Relaxed point defects in BaZrO3 (Pm-3m)

Each is one defect in a periodic cell, named by the atoms that it adds and removes. Nearby atoms may have rearranged, and its site needn't be the most stable one. Unless it was free, the lattice is the bulk crystal's, which may come from another functional.

One interstitial N atom (Ba26NO78Zr26, charge -2, atomic moments summing to 0.8 μB), relaxed in r2SCAN:
131
Lattice="12.6152 4.2051 0 0 12.6152 -4.2051 4.2051 0 12.6152" pbc="T T T"
O 2.1 8.415 -2.11
O 6.331 8.409 -2.099
Zr 2.104 10.543 -2.101
O 4.22 10.491 -2.111
Zr 6.319 10.501 -2.095
O 8.412 10.521 -2.102
Zr 10.503 10.528 -2.109
O 12.604 10.532 -2.088
O 6.32 12.611 -2.111
O 10.501 12.62 -2.099
O 8.41 14.714 -2.061
Zr 10.499 14.711 -2.087
O 12.603 14.709 -2.115
O 2.11 12.569 -1.826
N 2.103 1.117 -0.002
O 2.102 3.183 0.002
Ba 8.41 4.207 0
Ba 4.337 4.286 0
O 2.106 6.322 0.004
O 6.359 6.328 -0.006
O 10.449 6.314 0
Ba 4.181 8.412 -0.007
Ba 8.401 8.41 0.003
Ba 12.484 8.494 0.004
O 2.097 10.409 0.021
O 6.322 10.505 -0.006
O 10.475 10.552 0.004
Ba 8.396 12.623 0.014
Ba 12.645 12.621 0
Ba 4.171 12.653 -0.019
O 10.521 14.713 0.006
Zr 2.104 2.096 1.881
O 4.218 2.12 2.068
Zr 6.303 2.105 2.115
O 6.333 4.213 2.096
O 10.49 4.205 2.099
Zr 2.105 6.27 2.112
O 4.219 6.322 2.091
Zr 6.32 6.324 2.111
O 8.412 6.319 2.129
Zr 10.516 6.314 2.103
O 12.604 6.318 2.075
O 2.106 8.409 2.14
O 6.317 8.409 2.067
O 10.497 8.422 2.1
Zr 2.107 10.497 2.1
O 4.206 10.516 2.097
Zr 6.301 10.517 2.106
O 8.406 10.522 2.11
Zr 10.498 10.536 2.114
O 12.605 10.533 2.094
O 6.32 12.61 2.108
O 10.513 12.626 2.11
Zr 10.518 14.727 2.105
O 12.615 14.719 2.122
O 14.707 16.81 2.098
O 2.105 4.252 2.368
O 2.105 2.091 4.22
O 6.293 2.105 4.203
Ba 4.173 4.165 4.184
Ba 8.399 4.204 4.213
Ba 12.66 4.237 4.183
O 6.311 6.321 4.199
O 10.526 6.302 4.202
Ba 4.206 8.411 4.206
Ba 8.398 8.423 4.213
Ba 12.661 8.371 4.175
O 6.304 10.416 4.181
O 10.517 10.514 4.206
O 14.721 10.606 4.23
Ba 12.63 12.606 4.198
Ba 4.236 12.657 4.224
Ba 8.369 12.656 4.233
O 10.496 14.723 4.208
O 14.722 14.71 4.214
O 6.303 12.573 6.027
O 4.206 2.101 6.312
O 8.416 2.108 6.286
O 6.317 4.218 6.316
O 10.515 4.207 6.309
O 4.206 6.312 6.31
Zr 6.305 6.326 6.311
O 8.412 6.308 6.293
Zr 10.509 6.302 6.305
O 12.612 6.31 6.323
Zr 14.72 6.302 6.257
O 6.311 8.416 6.281
O 10.511 8.402 6.295
O 14.712 8.416 6.3
O 4.194 10.496 6.325
O 8.424 10.502 6.313
Zr 10.531 10.493 6.297
O 12.622 10.504 6.304
Zr 14.727 10.511 6.305
Zr 6.307 10.555 6.3
O 10.535 12.609 6.314
O 14.707 12.619 6.339
Zr 10.512 14.718 6.308
O 12.616 14.719 6.274
Zr 14.708 14.704 6.3
Zr 6.307 2.109 6.359
O 6.314 2.098 8.396
Ba 4.244 4.169 8.434
Ba 8.366 4.176 8.435
Ba 12.63 4.211 8.403
O 10.513 6.32 8.405
O 14.727 6.305 8.414
O 6.309 6.409 8.39
Ba 4.231 8.413 8.418
Ba 8.383 8.41 8.41
Ba 12.631 8.406 8.397
O 6.311 10.526 8.406
O 10.56 10.463 8.408
O 14.711 10.525 8.417
Ba 8.56 12.538 8.408
Ba 12.627 12.619 8.407
O 10.586 14.724 8.41
O 14.651 14.689 8.418
Ba 16.673 16.744 8.411
O 6.31 4.257 10.253
O 4.194 2.121 10.542
O 8.425 2.115 10.545
O 10.533 4.211 10.513
O 14.704 4.203 10.523
Zr 6.308 6.284 10.511
O 8.425 6.329 10.52
Zr 10.527 6.318 10.497
O 12.617 6.311 10.483
Zr 14.723 6.312 10.501
O 14.699 8.421 10.52
Zr 6.308 2.102 10.734

One interstitial N atom (Ba26NO78Zr26, atomic moments summing to 0.7 μB), relaxed in r2SCAN:
131
Lattice="12.6152 4.2051 0 0 12.6152 -4.2051 4.2051 0 12.6152" pbc="T T T"
O 2.104 8.41 -2.103
Zr 2.1 10.531 -2.09
O 4.21 10.503 -2.111
Zr 6.312 10.505 -2.095
O 8.408 10.514 -2.104
Zr 10.503 10.525 -2.112
O 12.607 10.53 -2.095
O 6.302 12.616 -2.111
O 10.493 12.619 -2.101
O 8.401 14.722 -2.085
Zr 10.499 14.712 -2.092
O 12.603 14.705 -2.11
O 2.098 12.578 -1.861
N 2.102 1.479 -0.001
O 2.102 2.833 0.001
Ba 8.411 4.206 -0.001
Ba 4.327 4.295 -0.002
O 2.105 6.228 0.001
O 6.333 6.308 -0.005
O 10.475 6.31 0.002
Ba 4.194 8.411 -0.003
Ba 8.401 8.41 0.001
Ba 12.495 8.502 -0.002
O 2.095 10.433 0.021
O 6.307 10.511 -0.005
O 10.497 10.526 0
Ba 4.194 12.6 0.009
Ba 8.401 12.616 0.001
Ba 12.625 12.62 0
O 10.513 14.72 0.003
O 4.189 2.11 2.038
O 12.63 6.321 2.036
Zr 6.299 2.104 2.097
O 6.307 4.21 2.096
O 10.515 4.206 2.099
Zr 2.104 6.287 2.115
O 4.214 6.316 2.094
Zr 6.319 6.323 2.109
O 8.418 6.308 2.119
Zr 10.519 6.31 2.103
O 2.099 8.399 2.11
O 6.319 8.408 2.069
O 10.512 8.415 2.095
Zr 2.1 10.497 2.101
O 4.203 10.512 2.103
Zr 6.305 10.51 2.104
O 8.408 10.521 2.102
Zr 10.503 10.526 2.108
O 12.608 10.518 2.094
O 6.31 12.615 2.099
O 10.509 12.62 2.104
Zr 10.507 14.72 2.105
O 12.608 14.719 2.119
O 14.712 16.813 2.108
Zr 2.102 2.108 2.168
O 2.105 4.234 2.337
O 2.1 2.084 4.229
O 6.278 2.108 4.195
Ba 4.201 4.223 4.215
Ba 8.408 4.213 4.203
Ba 12.624 4.192 4.219
O 6.307 6.32 4.201
O 10.547 6.307 4.201
Ba 4.205 8.41 4.206
Ba 8.404 8.416 4.208
Ba 12.624 8.42 4.214
O 6.306 10.432 4.183
O 10.513 10.514 4.205
O 14.716 10.589 4.226
Ba 4.211 12.6 4.196
Ba 8.396 12.61 4.195
Ba 12.619 12.613 4.202
O 10.476 14.722 4.209
O 14.717 14.703 4.21
O 6.31 12.583 6.063
O 4.204 2.105 6.307
Zr 6.303 2.106 6.294
O 8.405 2.106 6.284
O 6.312 4.213 6.311
O 10.511 4.207 6.309
O 4.205 6.305 6.307
Zr 6.309 6.326 6.311
O 8.415 6.31 6.291
Zr 10.516 6.308 6.304
O 12.618 6.306 6.331
Zr 14.719 6.304 6.321
O 6.306 8.42 6.303
O 10.517 8.409 6.304
O 14.711 8.411 6.303
O 4.195 10.509 6.316
Zr 6.305 10.539 6.293
O 8.415 10.504 6.314
Zr 10.518 10.504 6.303
O 12.614 10.511 6.308
Zr 14.718 10.518 6.305
O 10.504 12.615 6.314
O 14.709 12.619 6.341
Zr 10.505 14.718 6.306
O 12.606 14.717 6.292
Zr 14.706 14.706 6.302
O 6.307 2.09 8.387
Ba 4.209 4.223 8.4
Ba 8.402 4.222 8.396
Ba 12.616 4.199 8.412
O 10.509 6.308 8.406
O 14.745 6.306 8.42
O 6.313 6.383 8.392
Ba 4.216 8.413 8.413
Ba 8.396 8.41 8.408
Ba 12.62 8.412 8.408
O 10.524 10.505 8.409
O 14.716 10.513 8.413
O 6.303 10.596 8.41
Ba 8.511 12.528 8.409
Ba 12.62 12.619 8.408
O 10.549 14.72 8.408
O 14.693 14.721 8.415
Ba 16.714 16.734 8.412
O 6.301 4.239 10.283
Zr 6.306 2.114 10.447
O 10.517 4.209 10.515
O 14.717 4.204 10.519
Zr 6.308 6.296 10.502
O 8.42 6.316 10.52
Zr 10.525 6.318 10.5
O 12.623 6.31 10.493
Zr 14.724 6.309 10.517
O 10.525 8.41 10.507
O 14.72 8.415 10.52
O 4.219 2.108 10.578
O 8.394 2.118 10.579

One interstitial N atom (Ba26NO78Zr26, charge +2, atomic moments summing to 0.8 μB), relaxed in r2SCAN:
131
Lattice="12.6152 4.2051 0 0 12.6152 -4.2051 4.2051 0 12.6152" pbc="T T T"
O 2.179 8.41 -2.107
O 6.222 8.427 -2.095
Zr 2.063 10.399 -2.104
Zr 6.279 10.536 -2.105
O 8.38 10.486 -2.107
Zr 10.489 10.528 -2.109
O 12.607 10.532 -2.095
O 4.14 10.691 -2.1
O 6.33 12.623 -2.102
O 10.456 12.609 -2.098
O 1.763 12.765 -2.103
O 12.61 14.553 -2.11
O 8.423 14.674 -2.098
Zr 10.538 14.734 -2.103
Ba 4.266 4.259 -0.073
Ba 12.585 8.438 -0.058
O 2.116 2.125 0.032
O 6.312 2.113 0.004
Ba 8.397 4.185 -0.026
O 2.098 6.314 -0.003
O 6.298 6.307 0.001
O 10.555 6.289 0.008
Ba 4.217 8.408 0.01
Ba 8.378 8.429 -0.03
O 6.286 10.509 -0.001
O 10.501 10.488 0.001
O 2.076 10.572 -0.016
Ba 8.415 12.601 -0.004
Ba 12.566 12.601 0.01
O 10.519 14.719 0.017
Ba 4.238 12.606 0.05
O 4.246 2.053 2.097
Zr 6.382 2.101 2.108
Zr 2.309 2.317 2.101
O 1.998 4.248 2.094
O 6.332 4.206 2.107
O 10.348 4.201 2.102
N 13.017 4.614 2.102
O 12.756 5.969 2.108
O 4.189 6.264 2.1
Zr 6.266 6.305 2.107
Zr 10.387 6.269 2.099
Zr 2.085 6.371 2.099
O 8.399 6.392 2.101
O 10.697 8.347 2.105
O 2.125 8.427 2.072
O 6.252 8.4 2.102
O 8.414 10.418 2.096
Zr 2.108 10.514 2.107
O 4.198 10.529 2.102
Zr 6.309 10.495 2.104
Zr 10.517 10.475 2.103
O 12.612 10.571 2.104
O 6.306 12.603 2.1
O 10.473 12.582 2.107
O 8.395 14.705 2.105
Zr 10.473 14.67 2.135
O 12.598 14.681 2.141
O 2.129 2.131 4.172
O 6.303 2.11 4.211
Ba 8.403 4.177 4.238
O 2.1 6.316 4.197
O 6.304 6.309 4.21
O 10.55 6.283 4.193
Ba 4.206 8.417 4.215
Ba 8.39 8.412 4.227
O 6.317 10.501 4.205
O 10.498 10.484 4.205
Ba 4.195 12.616 4.169
Ba 8.392 12.593 4.207
Ba 12.586 12.608 4.203
O 10.483 14.685 4.218
O 14.707 14.695 4.191
Ba 4.263 4.26 4.283
Ba 12.595 8.435 4.256
Ba 12.528 4.126 4.563
O 4.199 2.092 6.316
Zr 6.303 2.096 6.318
O 6.297 4.205 6.31
O 14.701 4.21 6.324
O 4.2 6.304 6.301
Zr 6.306 6.31 6.322
O 8.406 6.31 6.301
Zr 10.494 6.316 6.32
O 12.608 6.305 6.312
Zr 14.718 6.322 6.304
O 6.307 8.411 6.326
O 10.498 8.403 6.305
O 14.717 8.41 6.298
O 4.19 10.488 6.266
Zr 6.31 10.498 6.3
O 8.399 10.508 6.311
Zr 10.503 10.509 6.309
O 12.602 10.49 6.299
Zr 14.708 10.509 6.302
O 6.295 12.614 6.293
O 10.487 12.607 6.321
O 14.695 12.604 6.304
Zr 10.498 14.712 6.312
O 12.597 14.705 6.293
Zr 14.677 14.683 6.277
O 10.482 4.19 6.356
Ba 4.117 12.542 8.05
O 6.311 2.106 8.418
Ba 4.193 4.203 8.409
Ba 8.41 4.198 8.409
Ba 12.601 4.205 8.446
O 6.303 6.313 8.417
O 10.509 6.328 8.412
O 14.706 6.328 8.402
Ba 4.166 8.393 8.392
Ba 8.418 8.401 8.396
Ba 12.603 8.423 8.408
O 10.482 10.507 8.411
O 14.71 10.514 8.406
O 6.286 10.57 8.422
Ba 8.433 12.604 8.362
Ba 12.616 12.613 8.419
O 14.718 14.723 8.392
O 4.195 2.099 10.498
Zr 6.307 2.104 10.513
O 8.399 2.107 10.526
O 6.289 4.204 10.515
O 10.51 4.208 10.505
O 14.676 4.201 10.467
Zr 6.301 6.279 10.514
O 8.402 6.272 10.517
Zr 10.5 6.322 10.507
O 12.602 6.337 10.526
Zr 14.695 6.331 10.493
O 14.715 8.414 10.512

One interstitial Fe atom (Ba12FeO36Zr12, charge +2, atomic moments summing to 3.9 μB), loosely relaxed in r2SCAN:
61
Lattice="4.2051 8.4101 4.2051 4.2051 4.2051 -8.4101 -4.2051 8.4101 -4.2051" pbc="T T T"
Zr 2.109 10.459 -10.475
Zr 2.117 14.735 -10.477
Ba 0.014 8.386 -8.397
Ba 4.187 8.358 -8.412
O 2.075 10.557 -8.434
Ba -0.014 12.612 -8.445
O 2.128 14.66 -8.43
Ba 4.205 16.833 -8.402
Zr -2.102 10.535 -6.361
O 4.21 10.478 -6.4
Zr 2.107 6.292 -6.313
O 4.213 6.273 -6.315
O 2.148 8.402 -6.334
O 0.017 10.501 -6.284
Zr 2.127 10.536 -6.342
O 2.139 12.608 -6.287
O 6.242 12.603 -6.341
O 0.017 14.657 -6.335
Zr 2.108 14.701 -6.312
O 4.196 14.748 -6.297
O 2.071 16.795 -6.348
O 4.196 18.905 -6.348
O -2.106 8.395 -6.185
Ba 0.028 4.225 -4.216
O 2.135 6.271 -4.205
O -2.072 6.422 -4.21
Fe -2.097 8.394 -4.212
Ba 0.561 8.418 -4.193
Ba 4.26 8.399 -4.198
O -2.12 10.368 -4.216
O 2.201 10.524 -4.206
O 6.214 10.469 -4.218
Ba 0.022 12.575 -4.223
Ba 4.14 12.594 -4.229
Ba 7.863 12.575 -4.229
O 2.083 14.747 -4.198
O 6.28 14.722 -4.22
O 2.137 18.847 -4.195
O -2.09 8.393 -2.24
O 0.02 10.5 -2.151
O -2.11 12.579 -2.161
Zr 2.095 14.668 -2.153
O 2.115 4.168 -2.061
O 0.018 6.29 -2.08
Zr 2.136 6.266 -2.077
O 2.176 8.393 -2.079
Zr 2.134 10.523 -2.07
Zr 6.294 10.458 -2.079
O 2.12 12.62 -2.056
O 6.265 12.592 -2.096
O -0.013 14.699 -2.065
O 4.205 14.722 -2.114
O 4.21 10.514 -2.027
O 2.158 6.279 -0.011
Ba 0.032 8.404 -0.015
Ba 4.184 8.386 0.007
O 2.059 10.509 -0.005
O 2.1 12.621 2.049
Zr 2.08 6.268 2.054
Zr 2.078 10.524 2.06
O 4.195 10.5 2.069

One interstitial Fe atom (Ba12FeO36Zr12, charge +4, atomic moments summing to 3.8 μB), loosely relaxed in r2SCAN:
61
Lattice="4.2051 8.4101 4.2051 4.2051 4.2051 -8.4101 -4.2051 8.4101 -4.2051" pbc="T T T"
Zr 2.105 10.448 -10.425
Zr 2.111 14.819 -10.431
Ba 0.016 8.399 -8.415
Ba 4.174 8.418 -8.388
O 2.074 10.619 -8.432
Ba -0.023 12.662 -8.422
O 2.109 14.649 -8.437
Ba 4.174 16.842 -8.394
O 4.225 6.274 -6.364
O 4.203 10.51 -6.376
Zr -2.11 10.611 -6.41
O 2.077 16.827 -6.373
O 4.212 18.964 -6.367
Zr 2.1 6.326 -6.314
O -0.025 6.376 -6.267
O 2.14 8.437 -6.329
O -0.012 10.507 -6.263
Zr 2.122 10.576 -6.316
O 2.122 12.644 -6.257
O 6.237 12.632 -6.317
O 0.006 14.687 -6.314
Zr 2.1 14.736 -6.315
O 4.194 14.782 -6.316
O -2.099 8.427 -6.019
Ba 0.027 4.232 -4.24
O 2.143 6.303 -4.206
O -2.104 6.62 -4.209
Fe -2.105 8.427 -4.213
Ba 0.556 8.449 -4.201
Ba 4.24 8.454 -4.193
O -2.106 10.234 -4.216
O 6.236 10.51 -4.226
O 2.168 10.55 -4.199
Ba 0.026 12.628 -4.234
Ba 4.163 12.607 -4.233
Ba 7.85 12.612 -4.223
O 2.09 14.821 -4.192
O 6.261 14.757 -4.219
O 2.126 18.852 -4.197
O -2.11 8.427 -2.406
O -0.009 10.491 -2.163
Zr 2.089 14.651 -2.199
O 0.007 2.085 -2.085
Zr 2.125 6.319 -2.078
O -0.012 6.359 -2.134
O 2.169 8.428 -2.107
Zr 2.123 10.544 -2.068
Zr 6.285 10.485 -2.107
O 6.264 12.624 -2.097
O 0.004 14.773 -2.056
O 2.098 4.198 -2.026
O 4.202 10.55 -2.049
O 2.095 12.657 -2.007
O 2.128 6.344 -0.012
Ba 0.047 8.43 0.021
Ba 4.154 8.425 -0.035
O 2.072 10.511 -0.002
O 2.105 4.197 1.993
O 2.103 12.656 2.011
Zr 2.077 6.311 2.053
Zr 2.075 10.535 2.063

One interstitial Fe atom (Ba12FeO36Zr12), loosely relaxed in r2SCAN:
61
Lattice="4.2051 8.4101 4.2051 4.2051 4.2051 -8.4101 -4.2051 8.4101 -4.2051" pbc="T T T"
Ba 0.013 8.417 -8.406
O 2.11 10.545 -8.43
Ba -0.014 12.609 -8.418
O 2.091 14.708 -8.422
Ba 4.188 16.829 -8.424
O 4.206 10.506 -6.357
O 6.251 12.618 -6.354
O 0.009 6.325 -6.292
Zr 2.103 6.308 -6.311
O 4.198 6.292 -6.332
O -2.119 8.412 -6.284
O 2.157 8.417 -6.342
Zr -2.1 10.486 -6.283
O 0.02 10.519 -6.324
Zr 2.119 10.539 -6.345
O 2.129 12.623 -6.308
O 0.011 14.689 -6.292
Zr 2.103 14.717 -6.311
O 4.195 14.751 -6.332
O 2.08 16.814 -6.315
O 4.187 18.919 -6.3
Ba 0.016 4.214 -4.196
O -2.114 6.349 -4.208
O 2.162 6.282 -4.202
Fe -2.102 8.417 -4.215
Ba 0.421 8.422 -4.197
Ba 4.243 8.401 -4.208
O -2.087 10.484 -4.209
O 6.245 10.464 -4.209
O 2.166 10.564 -4.208
Ba 0.018 12.609 -4.201
Ba 4.168 12.625 -4.208
Ba 7.992 12.603 -4.218
O 2.117 14.727 -4.201
O 6.25 14.747 -4.215
O 2.097 18.894 -4.194
O 2.118 4.19 -2.095
Zr -2.104 6.333 -2.132
O 0.02 6.292 -2.109
Zr 2.121 6.277 -2.079
O -2.082 8.41 -2.144
O 2.161 8.409 -2.061
Zr -2.103 10.484 -2.129
O 0.02 10.531 -2.102
Zr 2.123 10.541 -2.084
O 4.206 10.521 -2.064
Zr 6.293 10.488 -2.071
O 2.119 12.632 -2.082
O 6.255 12.61 -2.076
O -0.018 14.702 -2.111
Zr 2.104 14.746 -2.082
Ba -0.015 4.194 -0.017
O 2.111 6.288 -0.004
Ba 0.02 8.417 -0.018
Ba 4.186 8.404 0.012
O 2.096 10.532 -0.002
O 2.087 4.19 2.076
Zr 2.083 6.28 2.078
Zr 2.085 10.543 2.073
O 4.186 10.53 2.102
O 2.088 12.633 2.082

One interstitial Fe atom (Ba12FeO36Zr12, charge +1, atomic moments summing to 1 μB), loosely relaxed in r2SCAN:
61
Lattice="4.2051 8.4101 4.2051 4.2051 4.2051 -8.4101 -4.2051 8.4101 -4.2051" pbc="T T T"
Ba 0.018 8.394 -8.403
O 2.077 10.528 -8.433
Ba -0.007 12.6 -8.426
O 2.132 14.684 -8.428
O 4.21 10.481 -6.402
O 6.243 12.601 -6.351
O 0.008 6.316 -6.32
Zr 2.106 6.292 -6.315
O 4.205 6.269 -6.309
O -2.113 8.396 -6.272
O 2.156 8.401 -6.336
Zr -2.097 10.488 -6.319
O 0.021 10.501 -6.282
Zr 2.124 10.53 -6.345
O 2.142 12.607 -6.297
O 0.014 14.658 -6.334
Zr 2.106 14.702 -6.315
O 4.198 14.746 -6.296
O 2.073 16.798 -6.331
O 4.192 18.903 -6.347
Ba 0.018 4.22 -4.202
O 2.136 6.265 -4.204
O -2.067 6.429 -4.21
Fe -2.1 8.392 -4.217
Ba 0.497 8.415 -4.193
Ba 4.266 8.387 -4.21
O -2.13 10.355 -4.214
O 2.201 10.531 -4.208
O 6.218 10.464 -4.216
Ba 0.017 12.587 -4.206
Ba 4.158 12.609 -4.21
Ba 7.919 12.582 -4.229
O 2.08 14.716 -4.203
O 6.282 14.731 -4.221
O 2.136 18.879 -4.197
O -2.086 8.393 -2.16
O 0.019 10.504 -2.152
O -2.111 12.577 -2.16
O 2.116 4.167 -2.067
Zr -2.1 6.302 -2.105
O 0.019 6.287 -2.076
Zr 2.127 6.261 -2.077
O 2.176 8.393 -2.074
Zr -2.096 10.483 -2.103
Zr 2.129 10.53 -2.079
Zr 6.293 10.465 -2.079
O 2.118 12.622 -2.062
O 6.262 12.594 -2.086
O -0.011 14.695 -2.067
Zr 2.105 14.717 -2.116
O 4.208 10.513 -2.023
Ba -0.01 4.16 -0.018
O 2.158 6.284 -0.007
Ba 0.028 8.406 -0.023
Ba 4.185 8.385 0.008
O 2.057 10.506 -0.006
Ba -0.013 12.613 -0.013
Zr 2.085 6.26 2.066
Zr 2.086 10.529 2.064
O 4.194 10.502 2.062
O 2.096 12.623 2.051

One interstitial Fe atom (Ba26FeO78Zr26, charge +3, atomic moments summing to 2.9 μB), relaxed in r2SCAN:
131
Lattice="12.6152 4.2051 0 0 12.6152 -4.2051 4.2051 0 12.6152" pbc="T T T"
O 2.104 12.616 -2.374
O 2.103 8.432 -2.197
O 0.006 6.309 -2.103
O 6.293 8.408 -2.085
O 4.204 10.529 -2.112
Zr 6.338 10.482 -2.069
O 8.42 10.487 -2.083
Zr 10.514 10.505 -2.103
O 6.363 12.615 -2.065
O 10.509 12.608 -2.102
Zr 10.491 14.69 -2.066
O 12.619 14.732 -2.124
Zr 2.105 10.446 -2.037
O 8.411 14.719 -2.049
O 2.097 1.831 -0.001
O 6.379 2.133 0.004
Ba 4.256 4.228 0.006
Ba 8.335 4.209 0.005
Ba 12.029 4.201 -0.005
O 6.301 6.303 0.013
O 10.452 6.334 -0.002
O 2.106 6.358 -0.016
Ba 4.238 8.387 0.027
Ba 8.413 8.398 0.013
Ba 12.56 8.425 -0.002
O 6.311 10.497 0.015
O 10.526 10.501 0.001
O 2.101 10.606 -0.029
Ba 4.252 12.615 0.018
Ba 8.408 12.604 0.008
Ba 12.581 12.591 0.021
O 10.525 14.701 0.007
O 2.103 4.183 1.992
O 4.205 2.091 2.082
Zr 6.333 2.133 2.142
O 6.314 4.216 2.128
O 10.458 4.207 2.128
Zr 2.099 6.33 2.079
O 4.201 6.3 2.104
Zr 6.305 6.324 2.126
O 8.399 6.336 2.13
Zr 10.487 6.335 2.134
O 12.617 6.297 2.091
O 2.105 8.416 2.065
O 6.29 8.422 2.145
O 10.511 8.413 2.112
Zr 2.099 10.522 2.109
O 4.203 10.512 2.095
Zr 6.306 10.519 2.097
O 8.405 10.511 2.123
Zr 10.508 10.513 2.099
O 12.617 10.502 2.096
O 6.298 12.615 2.078
O 10.51 12.612 2.117
Zr 10.513 14.718 2.102
O 12.618 14.716 2.093
Zr 2.104 2.173 2.165
O 2.111 2.014 4.174
O 6.292 2.12 4.222
Ba 4.233 4.232 4.227
Ba 8.421 4.216 4.217
Ba 12.566 4.206 4.22
O 2.115 6.29 4.178
O 6.295 6.326 4.233
O 10.507 6.321 4.209
Ba 4.177 8.383 4.183
Ba 8.431 8.393 4.199
Ba 12.595 8.428 4.211
O 10.519 10.499 4.201
O 6.299 10.601 4.237
Ba 4.157 12.616 4.188
Ba 8.46 12.615 4.191
Ba 12.605 12.604 4.193
O 10.501 14.735 4.198
O 14.733 14.7 4.189
Zr 6.306 10.442 6.246
O 2.111 0 6.333
O 4.207 2.103 6.317
Zr 6.311 2.093 6.302
O 8.407 2.104 6.317
O 6.305 4.199 6.345
O 10.515 4.208 6.294
O 4.209 6.315 6.307
Zr 6.312 6.285 6.331
O 8.408 6.319 6.315
Zr 10.518 6.307 6.312
O 12.62 6.31 6.287
Zr 14.719 6.302 6.314
O 10.516 8.408 6.298
O 14.736 8.398 6.265
O 4.205 10.525 6.328
O 8.408 10.523 6.32
Zr 10.539 10.485 6.277
O 12.627 10.485 6.28
Zr 14.721 10.497 6.285
O 10.567 12.614 6.281
O 14.712 12.604 6.284
Zr 10.534 14.746 6.271
O 12.615 14.716 6.255
Zr 14.693 14.687 6.269
O 6.307 8.432 6.419
O 6.306 12.614 6.579
O 6.31 2.009 8.44
Ba 4.173 4.228 8.384
Ba 8.445 4.229 8.39
Ba 12.618 4.216 8.402
O 6.305 6.257 8.426
O 10.5 6.319 8.409
O 14.714 6.323 8.396
Ba 4.154 8.387 8.405
Ba 8.465 8.396 8.413
Ba 12.612 8.422 8.398
O 10.574 10.487 8.413
O 14.724 10.517 8.398
O 6.314 10.784 8.411
Fe 6.308 12.615 8.41
Ba 8.997 12.62 8.416
Ba 12.69 12.611 8.406
O 14.647 14.687 8.406
Zr 6.306 2.169 10.448
O 4.206 2.087 10.523
O 8.407 2.088 10.534
O 10.516 4.212 10.513
O 14.663 4.206 10.476
Zr 6.308 6.308 10.513
O 8.405 6.306 10.513
Zr 10.511 6.315 10.514
O 12.605 6.333 10.493
Zr 14.687 6.338 10.48
O 14.733 8.412 10.495
O 6.308 4.183 10.607

One interstitial Co atom (Ba12CoO36Zr12, charge +3, atomic moments summing to 1.9 μB), relaxed in r2SCAN:
61
Lattice="4.2051 8.4101 4.2051 4.2051 4.2051 -8.4101 -4.2051 8.4101 -4.2051" pbc="T T T"
Zr 2.106 10.44 -10.453
Zr 2.106 14.751 -10.464
Ba 4.177 8.374 -8.4
O 2.121 10.593 -8.441
Ba -0.022 12.617 -8.431
O 2.071 14.624 -8.444
Ba 4.183 16.823 -8.399
O 4.213 6.264 -6.38
Zr -2.112 10.555 -6.381
O 4.191 14.757 -6.355
O 2.059 16.79 -6.362
Zr 2.1 6.292 -6.315
O 2.134 8.407 -6.34
O 0.003 10.504 -6.332
Zr 2.119 10.541 -6.326
O 4.204 10.464 -6.34
O 2.142 12.614 -6.268
O 6.229 12.599 -6.332
O 0.008 14.646 -6.274
Zr 2.1 14.702 -6.315
O 4.197 18.901 -6.297
O -0.013 6.321 -6.25
O -2.099 8.404 -6.046
Ba 0.022 4.21 -4.229
O 2.174 6.27 -4.204
O -2.151 6.562 -4.201
Co -2.105 8.395 -4.212
Ba 0.539 8.408 -4.196
Ba 4.239 8.415 -4.199
O -2.061 10.227 -4.224
O 2.143 10.544 -4.2
O 6.263 10.451 -4.224
Ba 0.017 12.583 -4.23
Ba 4.166 12.58 -4.226
Ba 7.867 12.588 -4.227
O 6.231 14.724 -4.221
O 2.13 14.78 -4.186
Ba 4.223 16.789 -4.198
O 2.08 18.81 -4.188
O -2.112 8.385 -2.379
O 0.003 6.304 -2.151
O -2.1 12.563 -2.215
Zr 2.094 14.654 -2.165
Zr 2.126 6.278 -2.078
O 2.178 8.396 -2.092
O 0.002 10.477 -2.107
Zr 2.123 10.518 -2.068
O 4.202 10.528 -2.084
Zr 6.286 10.453 -2.098
O 6.271 12.587 -2.085
O -0.007 14.721 -2.115
O 2.099 4.161 -2.028
O 2.096 12.636 -2.004
O 2.084 6.302 -0.013
Ba 0.043 8.401 0.002
Ba 4.158 8.389 -0.015
O 2.113 10.487 -0.002
O 2.1 12.63 2.012
Zr 2.078 6.272 2.054
Zr 2.074 10.512 2.063
O 4.197 10.486 2.134

One interstitial Co atom (Ba12CoO36Zr12, charge +1, atomic moments summing to 2 μB), loosely relaxed in r2SCAN:
61
Lattice="4.2051 8.4101 4.2051 4.2051 4.2051 -8.4101 -4.2051 8.4101 -4.2051" pbc="T T T"
O 2.107 16.811 -10.455
O 2.103 8.42 -10.439
Ba 0.009 8.409 -8.399
Ba 4.188 8.393 -8.42
O 2.099 10.619 -8.436
Ba -0.006 12.618 -8.425
O 2.083 14.632 -8.429
Ba 4.182 16.829 -8.417
O 4.204 6.29 -6.354
O 2.134 8.42 -6.363
O 4.207 10.498 -6.373
Zr 2.124 10.551 -6.353
O 2.078 16.812 -6.378
O 2.074 4.197 -6.258
O 0.003 6.327 -6.267
Zr 2.103 6.309 -6.312
Zr -2.102 10.533 -6.299
O 0.018 10.513 -6.301
O 0.011 14.686 -6.286
Zr 2.103 14.719 -6.312
O 4.195 14.752 -6.337
O 4.189 18.924 -6.321
O -2.107 8.413 -6.16
O 2.131 12.625 -6.243
Ba 0.018 4.223 -4.205
O 2.176 6.337 -4.209
Co -2.102 8.412 -4.212
Ba 0.501 8.427 -4.19
Ba 4.275 8.414 -4.205
O 2.184 10.503 -4.211
O 6.229 10.524 -4.207
O -2.084 10.64 -4.211
Ba 0.023 12.608 -4.207
Ba 4.141 12.614 -4.21
Ba 7.91 12.601 -4.226
O 6.237 14.692 -4.21
O 2.124 14.803 -4.194
O 2.107 18.82 -4.188
O -2.099 8.409 -2.264
O 2.103 4.198 -2.185
O 2.099 12.626 -2.168
Zr -2.102 6.29 -2.118
O 0.015 6.317 -2.119
Zr 2.128 6.281 -2.081
O 2.162 8.41 -2.052
Zr -2.097 10.527 -2.115
O 0.018 10.497 -2.118
Zr 2.129 10.542 -2.078
Zr 6.287 10.477 -2.065
O -0.015 14.734 -2.095
Zr 2.099 14.704 -2.096
O 4.204 10.529 -2.045
O 2.114 6.24 -0.008
Ba 0.005 8.418 -0.027
Ba 4.201 8.403 0.019
O 2.092 10.582 0.001
O 2.085 14.592 -0.002
O 2.045 8.412 2.045
Zr 2.079 6.28 2.071
Zr 2.079 10.541 2.073
O 4.192 10.506 2.111
